Relaxed structures: C2/c MgGeO3(11-1) on Cmc21 Rb2S3(110)

1 cell of MgGeO3(11-1) on 1 of Rb2S3(110), with [1-10] along [1-10]; the film is strained by −0.4% and −3.0% in the plane and +1.3% along its normal. The learned potential PET-MAD placed the film on the substrate, for up to three pairs of terminations. DFT then relaxed up to 6 Å on each side of the interface, with the rest of the substrate held and the rest of the film rigid, and the same atoms of each slab alone.

The interface (20 Ge, 20 Mg, 60 O, 12 Rb and 18 S atoms), relaxed in r2SCAN+rVV10:
130
Lattice="6.3876 0 0 0 7.6384 0 0 0 53.76" pbc="T T F"
Rb 0.746 0.175 6.908
S 3.948 0.984 6.874
S 2.843 2.272 8.069
Rb 3.65 5.792 8.696
S 0.47 5.084 8.934
S 2.243 1.218 9.771
Rb 5.454 2.099 9.909
S 6.28 6.232 10.583
S 4.927 5.061 11.668
Rb 1.731 3.839 11.939
Rb 2.934 0.02 12.805
S 6.152 1.253 13.064
S 4.808 2.417 14.154
Rb 5.66 5.951 14.767
S 2.492 5.072 15.028
S 4.2 1.253 15.774
Rb 1.033 2.132 16.035
S 1.885 6.236 16.648
S 0.541 5.072 17.738
Rb 3.758 3.839 17.997
Rb 5.049 0.103 18.92
S 1.925 1.261 19.169
S 0.62 2.404 20.338
Rb 1.238 5.945 20.739
S 4.423 5.069 21.099
S 0.035 1.19 21.923
Rb 3.311 2.151 22.389
S 3.867 6.173 22.745
S 2.209 5.206 23.639
Rb 0.896 0.632 25.088
O 3.579 2.736 25.496
Ge 2.941 4.407 25.613
O 4.228 5.439 26.079
O 1.415 4.096 26.393
O 4.881 0.521 26.635
Mg 6.042 4.935 26.578
Ge 4.372 2.094 26.987
O 2.026 7.108 27.314
O 5.562 3.27 27.493
Mg 3.947 6.7 27.717
Mg 1.134 2.764 27.936
O 5.938 6.063 28.171
O 3.077 2.126 28.263
Ge 0.84 7.216 28.559
O 0.379 1.203 28.876
O 3.462 5.017 28.877
Mg 5.328 4.489 29.343
O 0.916 3.841 29.57
O 4.188 0.079 29.846
Ge 3.526 1.73 29.98
Ge 2.188 4.954 30.013
O 1.481 6.575 30.164
O 4.774 2.851 30.425
Mg 0.319 2.172 30.678
O 2.194 1.606 31.036
O 5.316 5.444 31.095
Ge 4.927 7.077 31.351
O 2.67 4.479 31.681
O 6.136 0.58 31.837
Mg 1.668 7.566 32.076
Mg 4.627 3.962 32.223
O 0.159 3.308 32.461
O 3.625 7.05 32.618
Ge 1.377 4.435 32.944
O 4.116 2.275 33.223
O 0.96 6.055 33.215
Mg 5.975 1.701 33.618
O 1.513 1.037 33.853
O 4.774 4.974 34.15
Ge 2.796 2.116 34.289
Ge 4.1 6.626 34.31
O 2.121 3.768 34.449
O 5.384 0.066 34.746
Mg 0.922 7.041 34.981
O 5.939 2.688 35.384
O 2.781 6.469 35.377
Ge 5.518 4.307 35.654
O 3.272 1.694 35.981
O 0.349 5.434 36.137
Mg 2.269 4.781 36.376
Mg 5.229 1.176 36.523
O 0.76 0.522 36.761
O 4.226 4.265 36.918
Ge 1.978 1.649 37.244
O 1.561 3.27 37.516
O 4.718 7.128 37.523
Mg 0.189 6.554 37.918
O 2.114 5.89 38.153
O 5.376 2.189 38.45
Ge 4.702 3.841 38.61
Ge 3.397 6.969 38.59
O 2.723 0.983 38.749
O 5.986 4.919 39.046
Mg 1.523 4.256 39.281
O 3.382 3.684 39.677
O 0.152 7.541 39.684
Ge 6.119 1.522 39.954
O 3.873 6.547 40.282
O 0.951 2.648 40.437
Mg 2.87 1.995 40.676
Mg 5.83 6.029 40.823
O 1.361 5.375 41.062
O 4.827 1.48 41.218
Ge 2.58 6.503 41.544
O 2.247 0.502 41.838
O 5.313 4.332 41.787
Mg 0.793 3.785 42.233
O 2.739 3.079 42.46
O 5.948 7.042 42.702
Ge 5.336 1.047 42.886
Ge 4.013 4.186 42.877
O 3.323 5.834 43.03
O 0.213 2.134 43.313
Mg 2.154 1.432 43.577
O 0.633 4.753 44.017
O 4.136 1.078 44.181
Ge 0.198 6.376 44.307
O 4.478 3.873 44.569
O 1.585 7.388 44.642
Mg 0.079 3.176 45.089
Mg 3.312 6.385 45.137
O 1.971 2.477 45.276
O 5.303 6.708 45.433
Ge 3.192 3.572 45.871
Ge 4.664 0.951 46.127
Mg 1.635 0.818 46.334
O 6.275 1.498 46.279
O 2.515 5.053 46.267
O 3.333 0.046 46.712
O 4.139 2.56 46.891

The strained slab of C2/c MgGeO3(11-1) alone (20 Ge, 20 Mg and 60 O atoms), relaxed in r2SCAN+rVV10:
100
Lattice="6.3876 0 0 0 7.6384 0 0 0 34.56" pbc="T T F"
O 3.357 3.391 6.836
O 4.156 5.914 7.018
O 4.983 0.902 7.444
Mg 5.864 5.147 7.383
O 1.22 4.459 7.452
Ge 2.835 4.995 7.604
Ge 4.307 2.38 7.851
O 2.189 6.896 8.3
O 5.521 3.483 8.452
Mg 1.022 2.78 8.64
Mg 4.182 7.215 8.581
O 5.905 6.21 9.086
O 3.018 2.075 9.154
Ge 0.906 7.224 9.423
O 3.358 4.87 9.549
O 0.459 1.208 9.711
Mg 5.342 4.528 10.151
O 0.892 3.822 10.415
O 4.173 0.126 10.697
Ge 3.478 1.774 10.848
Ge 2.157 4.911 10.844
O 1.539 6.554 11.031
O 4.752 2.879 11.268
Mg 0.31 2.175 11.496
O 2.177 1.621 11.938
O 5.243 5.455 11.889
Ge 4.913 7.096 12.182
O 2.669 4.478 12.512
O 6.134 0.579 12.668
Mg 1.667 7.565 12.907
Mg 4.626 3.96 13.054
O 0.157 3.306 13.293
O 3.623 7.049 13.449
Ge 1.375 4.433 13.775
O 0.958 6.053 14.047
O 4.115 2.273 14.055
Mg 5.974 1.699 14.449
O 1.511 1.035 14.684
O 4.773 4.973 14.981
Ge 2.794 2.115 15.121
Ge 4.099 6.625 15.141
O 2.12 3.767 15.28
O 5.383 0.065 15.577
Mg 0.921 7.04 15.812
O 5.937 2.686 16.215
O 2.779 6.468 16.208
Ge 5.516 4.306 16.486
O 3.27 1.692 16.813
O 0.348 5.432 16.968
Mg 2.268 4.779 17.207
Mg 5.227 1.175 17.354
O 0.759 0.521 17.593
O 4.224 4.263 17.749
Ge 1.977 1.648 18.076
O 1.56 3.268 18.347
O 4.716 7.127 18.355
Mg 0.187 6.552 18.749
O 2.113 5.888 18.985
O 5.375 2.188 19.281
Ge 4.7 3.84 19.442
Ge 3.396 6.968 19.421
O 2.721 0.981 19.58
O 5.984 4.918 19.877
Mg 1.522 4.254 20.112
O 3.381 3.682 20.509
O 0.151 7.539 20.515
Ge 6.118 1.52 20.786
O 3.872 6.545 21.113
O 0.949 2.647 21.268
Mg 2.869 1.994 21.508
Mg 5.829 6.028 21.654
O 1.36 5.374 21.893
O 4.826 1.478 22.05
Ge 2.578 6.501 22.376
O 5.311 4.331 22.618
O 2.246 0.501 22.669
Mg 0.792 3.783 23.064
O 2.738 3.078 23.291
O 5.946 7.04 23.533
Ge 5.335 1.046 23.717
Ge 4.011 4.184 23.709
O 3.321 5.833 23.861
O 0.212 2.133 24.144
Mg 2.153 1.431 24.408
O 0.632 4.752 24.849
O 4.135 1.076 25.013
Ge 0.197 6.375 25.139
O 4.476 3.871 25.4
O 1.584 7.387 25.473
Mg 0.078 3.175 25.92
Mg 3.311 6.384 25.968
O 1.969 2.476 26.107
O 5.302 6.707 26.264
Ge 3.191 3.571 26.702
Ge 4.663 0.95 26.958
O 6.274 1.497 27.111
O 2.514 5.051 27.098
Mg 1.633 0.817 27.166
O 3.331 0.045 27.543
O 4.138 2.559 27.723
